Relaxed structures from a DFT study of interstitial H in amorphous Ga-Zn oxide (Ga:Zn = 1:1)

They can include metastable forms and reference structures, such as a clean host or a free molecule. Learned potentials proposed many of the starting structures, and made any amorphous part.

A periodic cell (Ga36HO90Zn36, charge -1), relaxed in HSE06:
163
Lattice="12.5286 0 0 0 12.5286 0 0 0 12.5286" pbc="T T T"
Zn 9.121 4.531 0.123
Ga 12.037 6.236 0.117
O 8.844 10.04 0.085
O 2.344 2.545 0.255
Ga 2.751 7.353 0.331
O 1.687 8.898 0.376
O 4.368 0.534 0.473
O 7.363 1.079 0.487
Ga 11.693 2.936 0.543
O 9.835 2.713 0.587
O 3.373 5.449 0.609
O 4.313 8.42 0.786
O 11.255 7.829 0.894
O 5.53 3.82 1.128
O 12.293 4.609 1.112
O 12.125 10.454 1.08
O 1.088 6.756 1.331
Ga 6.88 6.471 1.449
Ga 0.325 8.734 1.579
Ga 7.867 9.769 1.616
O 7.931 7.923 1.653
Zn 8.982 1.353 1.764
Zn 6.226 2.206 1.775
O 8.374 5.348 1.772
O 12.313 1.832 1.878
Zn 11.974 12.224 1.899
Zn 9.728 7.25 1.953
O 6.122 10.272 2.109
O 10.009 12.369 2.129
Ga 4.23 4.75 2.185
Ga 4.367 9.625 2.155
Zn 1.715 2.26 2.25
Zn 4.141 0.157 2.449
Ga 1.11 5.264 2.386
O 3.242 11.002 2.426
O 5.488 6.264 2.613
O 2.459 4.071 2.671
O 5.968 0.683 2.98
O 7.889 2.542 3.007
H 2.799 6.47 3.184
O 8.602 10.168 3.246
Ga 8.507 4.277 3.337
O 3.064 1.441 3.361
O 0.787 8.92 3.397
Zn 11.234 2.6 3.473
O 0.503 12.125 3.523
O 10.276 4.204 3.639
O 5.031 3.816 3.686
Zn 1.817 10.771 3.734
Zn 6.544 11.239 3.728
O 10.347 7.473 3.767
O 4.103 8.768 3.819
Ga 9.642 11.711 3.815
Ga 5.427 7.508 3.972
Zn 2.199 7.661 4.047
O 0.404 5.33 4.102
Ga 7.011 1.465 4.38
Zn 8.805 8.567 4.443
O 10.594 0.936 4.539
O 0.377 2.443 4.527
Ga 3.902 2.556 4.508
Zn 11.651 8.889 4.467
Zn 11.069 5.799 4.584
O 6.88 8.31 4.635
O 7.987 12.359 4.617
O 7.622 5.192 4.67
Ga 12.448 0.675 4.831
O 10.664 10.531 4.843
Ga 5.838 4.846 4.977
Ga 1.148 3.986 5.154
O 4.811 6.354 5.269
O 5.321 1.705 5.424
O 5.573 11.213 5.43
O 2.895 3.647 5.548
Zn 4.223 9.835 5.574
O 2.449 10.579 5.575
O 7.821 2.355 5.857
O 2.277 7.619 5.995
Zn 9.559 1.57 6.136
O 11.967 7.958 6.188
Zn 4.598 0.078 6.315
O 10.471 5.441 6.432
Zn 8.57 5.841 6.363
O 8.995 7.869 6.374
Zn 7.443 11.7 6.468
O 0.007 12.485 6.529
O 5.633 4.074 6.592
Zn 6.893 8.18 6.564
Zn 10.829 11.204 6.611
Ga 3.833 7.01 6.719
O 2.821 0.531 6.803
O 0.796 4.353 6.93
Ga 1.636 11.508 6.947
Ga 6.357 2.4 7.009
O 4.789 8.559 7.031
Ga 0.998 8.327 7.123
O 9.31 12.367 7.145
O 10.872 2.547 7.16
Ga 11.514 4.246 7.346
Ga 10.543 7.96 7.346
Zn 2.84 4.102 7.438
O 6.978 6.37 7.446
O 7.184 9.953 7.472
O 6.348 0.566 7.583
O 0.547 10.078 7.551
Zn 11.957 1.23 7.956
O 3.862 5.702 7.992
O 10.349 9.826 7.992
Ga 5.706 5.114 8.153
O 3.75 2.637 8.381
Ga 2.49 1.275 8.502
Zn 5.469 9.392 8.629
Ga 8.622 9.888 8.605
O 6.372 3.246 8.779
O 1.371 7.681 8.764
O 1.861 11.95 8.833
O 4.897 11.23 8.925
Zn 9.458 0.308 9.048
O 0.878 2.026 9.02
O 10.925 7.329 9.017
Zn 12.016 10.641 9.101
O 11.699 4.484 9.189
O 8.966 5.295 9.219
Ga 6.435 12.243 9.228
Zn 7.755 6.796 9.314
O 11.396 12.477 9.387
Zn 8.206 3.594 9.55
O 8.064 11.416 9.62
Ga 4.926 2.373 9.802
O 8.294 8.565 9.818
Ga 3.343 11.579 9.827
O 9.021 1.903 9.901
O 6.044 5.795 9.85
Ga 10.593 5.774 9.945
Zn 1.983 6.303 9.918
Ga 0.446 3.522 10.063
Zn 12.457 8.125 10.051
O 3.422 0.946 10.296
O 1.991 4.395 10.445
O 5.605 8.676 10.409
O 6.068 1.008 10.496
Zn 0.009 0.712 10.735
Ga 5.145 6.989 10.906
O 12.059 9.837 10.86
O 0.283 6.521 11.045
O 4.607 3.63 11.108
O 3.342 7.052 11.092
Zn 7.579 9.816 11.149
O 3.041 10.588 11.239
O 12.155 2.538 11.367
O 7.686 3.788 11.553
Zn 8.452 1.911 11.661
O 10.408 5.638 11.787
Zn 4.598 9.692 11.801
O 6.128 10.933 11.795
Ga 2.982 4.058 11.971
Ga 6.043 4.403 11.962
Zn 1.179 10.529 11.996
O 1.19 12.522 12.044
Ga 2.789 0.903 12.094
Ga 5.978 0.139 12.207
O 6.179 6.232 12.314
Zn 10.736 9.776 12.407

A periodic cell (Ga36HO90Zn36, charge +1), relaxed in r2SCAN:
163
Lattice="12.5286 0 0 0 12.5286 0 0 0 12.5286" pbc="T T T"
Zn 9.134 4.661 0.093
Ga 11.988 6.286 0.065
O 2.42 2.543 0.246
Ga 2.623 7.323 0.159
O 4.452 0.482 0.474
O 7.449 1.158 0.496
Ga 11.751 3.032 0.55
O 3.318 5.47 0.508
O 9.887 2.878 0.59
O 1.783 8.977 0.591
O 4.321 8.357 0.719
O 5.559 3.853 1.029
O 12.418 4.757 1.085
O 11.394 7.745 1.07
O 12.14 10.513 1.074
Ga 7.803 9.982 1.294
Ga 6.88 6.604 1.415
O 7.892 8.105 1.531
Zn 6.238 2.259 1.735
O 8.404 5.499 1.743
Ga 0.333 8.838 1.695
Zn 9.047 1.51 1.777
O 12.352 1.948 1.906
Zn 11.995 12.289 1.897
Zn 9.674 7.413 1.968
Ga 4.271 4.755 2.07
Ga 4.025 9.463 2.127
O 10.046 12.498 2.097
Zn 1.762 2.309 2.191
O 1.665 6.987 2.153
Zn 4.128 0.14 2.431
Ga 1.13 5.274 2.434
O 5.918 9.93 2.436
O 5.453 6.286 2.538
O 3.177 11.007 2.469
O 2.545 4.133 2.689
O 5.978 0.706 2.917
O 7.882 2.633 2.99
O 8.366 10.434 3.005
H 6.305 9.326 3.118
O 3.049 1.442 3.318
Ga 8.52 4.381 3.295
Zn 11.21 2.635 3.513
O 0.643 9.118 3.517
O 5.091 3.8 3.619
O 10.293 4.278 3.598
O 0.41 12.157 3.578
Zn 6.51 11.415 3.656
O 10.228 7.558 3.807
O 3.872 8.575 3.801
Zn 1.761 10.859 3.806
Ga 9.546 11.824 3.75
Ga 5.334 7.443 3.959
Zn 1.977 7.703 3.994
O 0.41 5.349 4.154
Ga 6.987 1.569 4.364
Ga 3.884 2.603 4.43
Zn 8.771 8.803 4.44
O 6.796 8.376 4.523
Zn 11.538 8.94 4.528
O 10.531 0.937 4.584
O 0.312 2.458 4.608
O 7.608 5.247 4.65
Zn 11.054 5.876 4.588
O 7.943 12.468 4.647
O 10.267 10.434 4.841
Ga 12.392 0.699 4.912
Ga 5.854 4.795 4.979
Ga 1.121 3.989 5.203
O 4.745 6.273 5.227
O 5.274 1.7 5.374
O 5.49 11.215 5.353
O 2.893 3.672 5.509
Zn 4.195 9.79 5.532
O 2.435 10.536 5.597
O 7.766 2.431 5.881
O 2.2 7.478 5.915
Zn 4.444 0.07 6.161
Zn 9.473 1.577 6.185
O 11.918 7.941 6.186
Zn 8.584 5.838 6.346
O 10.481 5.428 6.433
O 8.959 7.882 6.425
Zn 7.342 11.718 6.417
Zn 6.874 8.157 6.494
O 5.531 4.048 6.597
Zn 10.697 11.225 6.563
O 12.436 12.365 6.564
O 2.698 0.513 6.749
Ga 3.779 6.957 6.67
Ga 6.271 2.375 7.01
O 0.812 4.306 6.992
O 4.75 8.508 7.005
Ga 1.599 11.428 6.985
Ga 0.979 8.219 7.111
O 10.857 2.495 7.181
O 9.213 12.362 7.196
Ga 11.511 4.199 7.335
O 6.904 6.333 7.346
Zn 2.859 3.999 7.414
Ga 10.535 7.963 7.404
O 7.13 9.955 7.385
O 6.271 0.548 7.554
O 0.622 9.958 7.638
Zn 11.895 1.155 8.007
O 3.799 5.676 8.013
O 10.368 9.844 7.972
Ga 5.681 5.08 8.157
O 3.779 2.551 8.34
Ga 2.473 1.228 8.482
Ga 8.6 9.88 8.482
Zn 5.478 9.359 8.591
O 1.426 7.486 8.713
O 6.355 3.211 8.794
O 1.9 11.904 8.864
O 0.856 1.963 9.029
O 4.928 11.165 8.998
Zn 9.458 0.238 9.109
O 8.92 5.262 9.056
O 11.083 7.335 9.067
Zn 12.02 10.553 9.12
O 11.687 4.481 9.189
Zn 7.716 6.783 9.164
Ga 6.448 12.226 9.17
Zn 8.218 3.539 9.477
O 11.396 12.402 9.464
Zn 2.461 6.187 9.617
O 8.377 8.481 9.64
O 8.016 11.322 9.633
Ga 4.922 2.287 9.823
O 6.04 5.849 9.816
Ga 10.502 5.765 9.796
O 9.054 1.88 9.899
Ga 3.374 11.556 9.873
Ga 0.463 3.508 10.014
Zn 0.226 7.984 10.145
O 3.45 0.947 10.3
O 2.003 4.415 10.363
O 6.101 0.884 10.546
O 5.801 8.83 10.476
Zn 0.035 0.703 10.771
Ga 5.263 7.114 10.932
O 3.466 7.168 10.95
O 12.26 9.74 10.864
O 4.628 3.643 11.037
Zn 7.684 9.688 11.039
O 12.223 2.568 11.39
O 3.21 10.68 11.398
O 7.756 3.863 11.488
O 0.885 6.814 11.626
Zn 8.528 1.985 11.668
O 10.496 5.693 11.658
Ga 2.986 4.055 11.896
Ga 6.08 4.449 11.856
Zn 4.76 9.746 11.928
Ga 2.858 0.875 12.111
Zn 1.285 10.537 12.072
O 1.235 12.521 12.075
Ga 6.115 0.095 12.29
O 6.254 6.27 12.273
Zn 10.875 9.877 12.273
O 9.021 9.998 12.41
O 6.469 10.797 12.455

A periodic cell (Ga36HO90Zn36, charge +1), relaxed in HSE06:
163
Lattice="12.5286 0 0 0 12.5286 0 0 0 12.5286" pbc="T T T"
Zn 9.138 4.663 0.092
Ga 11.993 6.284 0.07
O 2.43 2.543 0.229
Ga 2.622 7.326 0.155
O 4.447 0.474 0.464
O 7.439 1.159 0.49
O 3.317 5.473 0.505
O 9.889 2.873 0.586
Ga 11.751 3.038 0.553
O 1.769 8.966 0.582
O 4.306 8.368 0.723
O 5.544 3.844 1.032
O 12.419 4.76 1.09
O 11.399 7.736 1.078
O 12.136 10.509 1.073
Ga 7.806 9.98 1.289
Ga 6.883 6.606 1.409
O 7.897 8.102 1.517
Zn 6.239 2.255 1.74
O 8.394 5.493 1.742
Ga 0.331 8.837 1.691
Zn 9.031 1.502 1.765
O 12.356 1.965 1.908
Zn 11.982 12.274 1.915
Zn 9.678 7.414 1.972
Ga 4.271 4.764 2.065
Ga 4.041 9.458 2.141
O 10.042 12.505 2.115
Zn 1.774 2.322 2.167
O 1.663 6.986 2.162
Zn 4.121 0.142 2.421
Ga 1.131 5.278 2.437
O 5.925 9.914 2.444
O 5.458 6.294 2.531
O 3.192 10.996 2.482
O 2.549 4.143 2.675
O 5.973 0.701 2.923
O 7.874 2.627 2.993
O 8.356 10.442 2.994
H 6.324 9.318 3.12
O 3.055 1.456 3.303
Ga 8.51 4.373 3.291
Zn 11.222 2.634 3.521
O 0.637 9.119 3.511
O 5.087 3.816 3.619
O 10.28 4.265 3.581
O 0.411 12.158 3.583
Zn 6.508 11.411 3.657
O 10.226 7.552 3.81
O 3.884 8.568 3.805
Zn 1.762 10.86 3.807
Ga 9.535 11.821 3.756
Ga 5.344 7.439 3.958
Zn 1.982 7.718 3.994
O 0.405 5.321 4.149
Ga 6.984 1.562 4.366
Ga 3.887 2.612 4.415
Zn 8.777 8.799 4.449
O 6.805 8.367 4.52
Zn 11.538 8.927 4.533
O 10.528 0.927 4.592
O 0.3 2.446 4.634
O 7.607 5.232 4.649
Zn 11.048 5.849 4.579
O 7.94 12.466 4.648
O 10.257 10.427 4.835
Ga 12.382 0.69 4.916
Ga 5.854 4.794 4.983
Ga 1.115 3.974 5.207
O 4.758 6.277 5.23
O 5.271 1.712 5.367
O 5.486 11.222 5.354
O 2.888 3.668 5.494
Zn 4.196 9.792 5.537
O 2.442 10.554 5.599
O 7.759 2.419 5.881
O 2.205 7.492 5.921
Zn 4.441 0.086 6.152
Zn 9.473 1.574 6.194
O 11.921 7.957 6.206
Zn 8.592 5.838 6.342
O 10.484 5.401 6.421
O 8.969 7.877 6.44
Zn 7.329 11.726 6.421
Zn 6.878 8.154 6.491
O 5.532 4.05 6.598
Zn 10.68 11.227 6.557
O 12.434 12.357 6.563
Ga 3.785 6.963 6.663
O 2.696 0.516 6.76
Ga 6.27 2.378 7.007
O 0.811 4.288 6.99
O 4.755 8.507 7.006
Ga 1.601 11.433 6.987
Ga 0.984 8.223 7.121
O 10.854 2.491 7.198
O 9.205 12.359 7.202
Ga 11.513 4.19 7.336
O 6.912 6.329 7.344
Zn 2.878 3.998 7.395
Ga 10.539 7.978 7.417
O 7.131 9.952 7.382
O 6.261 0.557 7.559
O 0.64 9.961 7.648
Zn 11.911 1.153 8.004
O 3.804 5.681 8
O 10.363 9.852 7.976
Ga 5.684 5.088 8.153
O 3.771 2.554 8.349
Ga 2.473 1.229 8.487
Ga 8.595 9.885 8.479
Zn 5.482 9.367 8.592
O 1.423 7.484 8.715
O 6.347 3.216 8.787
O 1.909 11.909 8.861
O 0.861 1.965 9.041
O 4.93 11.167 9.005
Zn 9.459 0.235 9.117
O 8.928 5.258 9.073
O 11.076 7.333 9.072
Zn 12.025 10.565 9.119
O 11.696 4.485 9.186
Zn 7.724 6.777 9.163
Ga 6.441 12.233 9.171
Zn 8.206 3.54 9.482
O 11.396 12.411 9.466
Zn 2.47 6.193 9.615
O 8.367 8.488 9.63
O 8.004 11.323 9.625
Ga 4.922 2.295 9.82
Ga 10.509 5.761 9.799
O 6.038 5.861 9.806
O 9.025 1.872 9.899
Ga 3.376 11.559 9.87
Ga 0.467 3.514 10.015
Zn 0.225 7.98 10.15
O 3.454 0.945 10.293
O 2.001 4.422 10.368
O 6.088 0.883 10.545
O 5.8 8.822 10.479
Zn 0.041 0.722 10.769
Ga 5.266 7.109 10.929
O 12.258 9.741 10.857
O 4.632 3.646 11.037
O 3.472 7.166 10.955
Zn 7.686 9.693 11.035
O 12.226 2.584 11.395
O 3.211 10.675 11.384
O 7.75 3.87 11.497
O 0.883 6.812 11.632
Zn 8.531 2.001 11.673
O 10.507 5.692 11.659
Ga 2.99 4.062 11.892
Ga 6.075 4.442 11.872
Zn 4.757 9.74 11.921
Ga 2.862 0.877 12.098
Zn 1.289 10.533 12.063
O 1.246 12.522 12.059
Ga 6.111 0.093 12.286
O 6.246 6.262 12.273
Zn 10.877 9.885 12.266
O 9.02 10.001 12.409
O 6.469 10.8 12.461

A periodic cell (Ga36HO90Zn36, charge +1), relaxed in r2SCAN:
163
Lattice="12.5286 0 0 0 12.5286 0 0 0 12.5286" pbc="T T T"
Zn 9.092 4.467 0.05
O 8.857 10.105 0.08
O 2.347 2.545 0.272
O 1.495 8.624 0.288
O 7.37 1.037 0.442
O 4.343 0.51 0.487
Ga 2.845 7.325 0.474
Ga 11.791 3.05 0.585
O 3.371 5.391 0.582
O 9.958 2.91 0.797
O 4.341 8.454 0.78
O 12.51 4.797 1.039
O 12.136 10.489 1.028
O 5.618 3.823 1.066
O 11.4 7.621 1.124
Ga 6.875 6.503 1.42
Zn 9.064 1.368 1.599
O 7.949 7.946 1.636
Ga 0.275 8.817 1.627
Ga 7.884 9.792 1.617
Zn 6.252 2.192 1.728
O 8.39 5.392 1.725
O 12.383 1.909 1.896
Zn 12.014 12.288 1.87
Zn 9.715 7.214 2.03
Ga 4.276 4.655 2.115
Ga 4.38 9.661 2.147
O 6.125 10.305 2.088
O 10.046 12.373 2.074
O 1.975 6.935 2.231
Zn 1.758 2.267 2.281
Ga 1.187 5.293 2.436
O 3.207 11.002 2.396
Zn 4.139 0.148 2.464
O 5.503 6.213 2.615
O 2.527 4.076 2.738
O 5.964 0.689 2.942
O 7.936 2.493 2.934
Ga 8.601 4.213 3.148
O 8.558 10.225 3.268
O 3.034 1.383 3.409
O 0.704 9.089 3.415
Zn 11.249 2.635 3.462
O 0.485 12.18 3.514
O 5.051 3.714 3.63
O 10.332 4.27 3.6
Zn 1.809 10.856 3.74
Zn 6.575 11.271 3.706
O 10.312 7.515 3.835
O 4.055 8.714 3.771
Ga 9.645 11.777 3.791
Ga 5.429 7.505 3.942
Zn 2.133 7.809 3.981
O 0.438 5.37 4.137
Ga 7.006 1.492 4.331
O 10.589 0.968 4.513
Ga 3.883 2.517 4.526
Zn 8.817 8.632 4.503
Zn 11.61 8.953 4.49
O 0.38 2.485 4.556
Zn 11.075 5.851 4.616
O 6.913 8.216 4.63
O 7.988 12.424 4.626
O 7.626 4.804 4.709
Ga 12.448 0.72 4.847
Ga 5.716 4.805 4.932
O 10.589 10.559 4.867
Ga 1.185 4.014 5.175
O 4.734 6.325 5.188
H 7.809 3.965 5.269
O 5.338 1.685 5.422
O 5.58 11.194 5.396
Zn 4.218 9.832 5.538
O 2.944 3.671 5.569
O 2.442 10.551 5.555
O 7.822 2.471 5.826
O 2.248 7.56 5.901
Zn 9.548 1.593 6.11
O 11.964 7.965 6.169
Zn 4.598 0.044 6.306
O 10.489 5.378 6.423
Zn 7.445 11.699 6.448
O 8.997 7.922 6.483
O 0.003 12.486 6.533
O 5.633 4.084 6.579
Zn 6.888 8.181 6.564
Zn 10.814 11.283 6.607
Ga 3.803 6.986 6.682
O 2.825 0.505 6.8
Zn 8.756 5.928 6.937
Ga 1.636 11.491 6.935
Ga 6.326 2.389 7.01
O 0.839 4.359 6.966
O 4.77 8.541 6.967
O 10.888 2.518 7.139
Ga 1.017 8.306 7.088
O 9.277 12.415 7.127
Ga 11.555 4.205 7.328
Ga 10.59 8.133 7.368
Zn 2.823 4.091 7.488
O 6.933 6.404 7.485
O 7.158 9.968 7.473
O 0.556 10.056 7.538
O 6.345 0.558 7.574
Zn 11.957 1.224 7.983
O 3.857 5.71 7.995
O 10.358 9.934 8.021
Ga 5.686 5.1 8.157
O 3.769 2.605 8.358
Ga 2.482 1.258 8.502
Zn 5.42 9.388 8.573
Ga 8.61 9.909 8.602
O 1.418 7.69 8.745
O 6.381 3.241 8.772
O 1.818 11.939 8.844
O 4.86 11.222 8.927
Zn 9.464 0.33 9.021
O 0.879 2.031 9.033
O 10.974 7.4 8.998
O 8.946 5.395 9.051
Zn 12.087 10.705 9.09
O 11.648 4.465 9.178
Ga 6.416 12.212 9.213
Zn 7.646 6.876 9.4
O 11.388 12.505 9.429
Zn 8.258 3.656 9.462
O 8.066 11.439 9.628
O 9.035 1.959 9.831
Ga 4.921 2.343 9.796
O 8.337 8.586 9.847
Ga 3.298 11.548 9.845
O 6.032 5.739 9.888
Ga 10.597 5.831 9.853
Zn 2.007 6.326 9.925
Ga 0.438 3.546 10.046
Zn 12.515 8.173 10.041
O 3.428 0.919 10.308
O 5.604 8.642 10.332
O 2.001 4.411 10.391
O 6.109 0.999 10.516
Zn 12.516 0.744 10.79
O 12.06 9.875 10.849
Ga 5.1 6.983 10.889
O 0.24 6.511 11.003
O 4.599 3.605 11.087
O 3.32 7.068 11.149
Zn 7.595 9.832 11.145
O 3 10.516 11.247
Zn 8.048 1.783 11.372
O 12.181 2.598 11.402
O 7.681 3.771 11.457
O 10.288 5.676 11.69
Zn 4.595 9.643 11.744
O 6.105 10.888 11.758
Ga 2.965 4.033 11.923
Ga 6.046 4.444 11.868
Zn 1.182 10.451 12.001
Ga 2.762 0.892 12.109
O 1.171 12.491 12.069
Ga 5.936 0.068 12.245
O 6.171 6.266 12.296
Zn 10.715 10.039 12.309
Ga 11.868 6.237 12.519

A periodic cell (Ga36HO90Zn36, charge +1), relaxed in HSE06:
163
Lattice="12.5286 0 0 0 12.5286 0 0 0 12.5286" pbc="T T T"
Zn 9.09 4.461 0.05
O 8.865 10.104 0.097
O 2.359 2.539 0.258
O 1.492 8.613 0.294
O 7.359 1.029 0.432
O 4.339 0.499 0.476
Ga 2.85 7.327 0.484
Ga 11.788 3.053 0.59
O 3.371 5.388 0.582
O 9.96 2.903 0.792
O 4.332 8.465 0.78
O 12.51 4.801 1.042
O 12.138 10.485 1.029
O 5.607 3.814 1.062
O 11.405 7.617 1.129
Ga 6.878 6.501 1.414
Zn 9.057 1.361 1.585
O 7.954 7.939 1.631
Ga 0.274 8.818 1.626
Ga 7.888 9.782 1.628
Zn 6.258 2.186 1.724
O 8.381 5.383 1.722
O 12.386 1.925 1.9
Zn 12.004 12.278 1.891
Zn 9.718 7.214 2.036
Ga 4.279 4.66 2.108
O 6.131 10.293 2.091
O 10.043 12.377 2.089
O 1.984 6.926 2.236
Ga 4.39 9.657 2.152
Zn 1.77 2.275 2.256
Ga 1.191 5.291 2.438
O 3.224 10.994 2.414
Zn 4.136 0.15 2.453
O 5.504 6.22 2.602
O 2.531 4.079 2.723
O 5.96 0.688 2.946
O 7.931 2.487 2.929
Ga 8.591 4.204 3.14
O 8.555 10.222 3.273
O 3.038 1.392 3.395
O 0.704 9.085 3.409
Zn 11.258 2.635 3.474
O 0.485 12.18 3.523
O 5.046 3.725 3.624
O 10.317 4.26 3.592
Zn 1.813 10.86 3.745
Zn 6.573 11.278 3.703
O 10.314 7.511 3.84
O 4.071 8.706 3.769
Ga 9.637 11.774 3.797
Ga 5.438 7.495 3.94
Zn 2.141 7.817 3.979
O 0.435 5.346 4.131
Ga 7.007 1.49 4.329
O 10.588 0.963 4.521
Ga 3.884 2.523 4.507
Zn 8.819 8.624 4.509
Zn 11.615 8.948 4.495
O 0.369 2.474 4.581
Zn 11.066 5.831 4.612
O 6.921 8.192 4.631
O 7.986 12.424 4.623
O 7.613 4.786 4.692
Ga 12.44 0.712 4.852
Ga 5.712 4.797 4.934
O 10.586 10.558 4.864
Ga 1.182 4.001 5.177
O 4.743 6.321 5.184
H 7.802 3.962 5.255
O 5.338 1.698 5.412
O 5.573 11.201 5.392
Zn 4.22 9.83 5.534
O 2.942 3.667 5.552
O 2.449 10.563 5.561
O 7.818 2.466 5.821
O 2.255 7.57 5.907
Zn 9.55 1.598 6.117
O 11.972 7.987 6.185
Zn 4.595 0.062 6.296
O 10.5 5.363 6.424
Zn 7.432 11.707 6.448
O 9.009 7.926 6.5
O 0 12.477 6.534
O 5.642 4.086 6.58
Zn 6.893 8.174 6.563
Zn 10.795 11.29 6.601
Ga 3.811 6.989 6.671
O 2.824 0.504 6.814
Ga 1.637 11.494 6.939
Ga 6.33 2.393 7.003
O 0.843 4.341 6.963
Zn 8.784 5.94 6.975
O 4.776 8.537 6.96
Ga 1.026 8.309 7.097
O 9.266 12.42 7.129
O 10.888 2.519 7.155
Ga 11.564 4.199 7.333
Ga 10.599 8.154 7.376
Zn 2.841 4.092 7.468
O 6.944 6.405 7.498
O 7.159 9.967 7.468
O 6.332 0.566 7.573
O 0.578 10.055 7.558
Zn 11.974 1.225 7.979
O 3.873 5.711 7.972
O 10.353 9.946 8.025
Ga 5.694 5.109 8.154
O 3.761 2.607 8.366
Ga 2.484 1.258 8.509
Zn 5.418 9.391 8.568
Ga 8.602 9.912 8.598
O 1.409 7.682 8.748
O 6.379 3.244 8.763
O 1.822 11.945 8.844
O 4.859 11.222 8.933
Zn 9.465 0.332 9.025
O 0.885 2.033 9.044
O 10.959 7.406 8.999
O 8.958 5.401 9.065
Zn 12.09 10.723 9.093
O 11.66 4.473 9.178
Ga 6.406 12.217 9.207
Zn 7.648 6.875 9.416
O 11.387 12.516 9.429
Zn 8.254 3.662 9.466
O 8.054 11.444 9.618
O 9.018 1.959 9.826
Ga 4.924 2.355 9.788
O 8.32 8.603 9.846
Ga 3.296 11.549 9.841
O 6.027 5.739 9.888
Ga 10.614 5.836 9.862
Zn 1.988 6.337 9.955
Zn 12.502 8.172 10.034
Ga 0.44 3.548 10.051
O 3.432 0.914 10.301
O 5.581 8.626 10.319
O 1.99 4.419 10.41
O 6.099 1 10.509
Zn 12.519 0.761 10.788
O 12.063 9.877 10.844
Ga 5.093 6.975 10.885
O 0.204 6.509 10.998
O 4.6 3.605 11.085
O 3.319 7.06 11.164
Zn 7.618 9.865 11.15
O 3.002 10.517 11.238
Zn 8.018 1.792 11.359
O 12.183 2.61 11.409
O 7.671 3.774 11.461
O 10.287 5.673 11.695
Zn 4.596 9.636 11.729
O 6.104 10.889 11.753
Ga 2.969 4.033 11.923
Ga 6.039 4.442 11.874
Zn 1.187 10.446 11.997
Ga 2.766 0.889 12.095
O 1.179 12.492 12.052
Ga 5.928 0.064 12.234
O 6.166 6.261 12.294
Zn 10.723 10.04 12.306
Ga 11.861 6.233 12.526
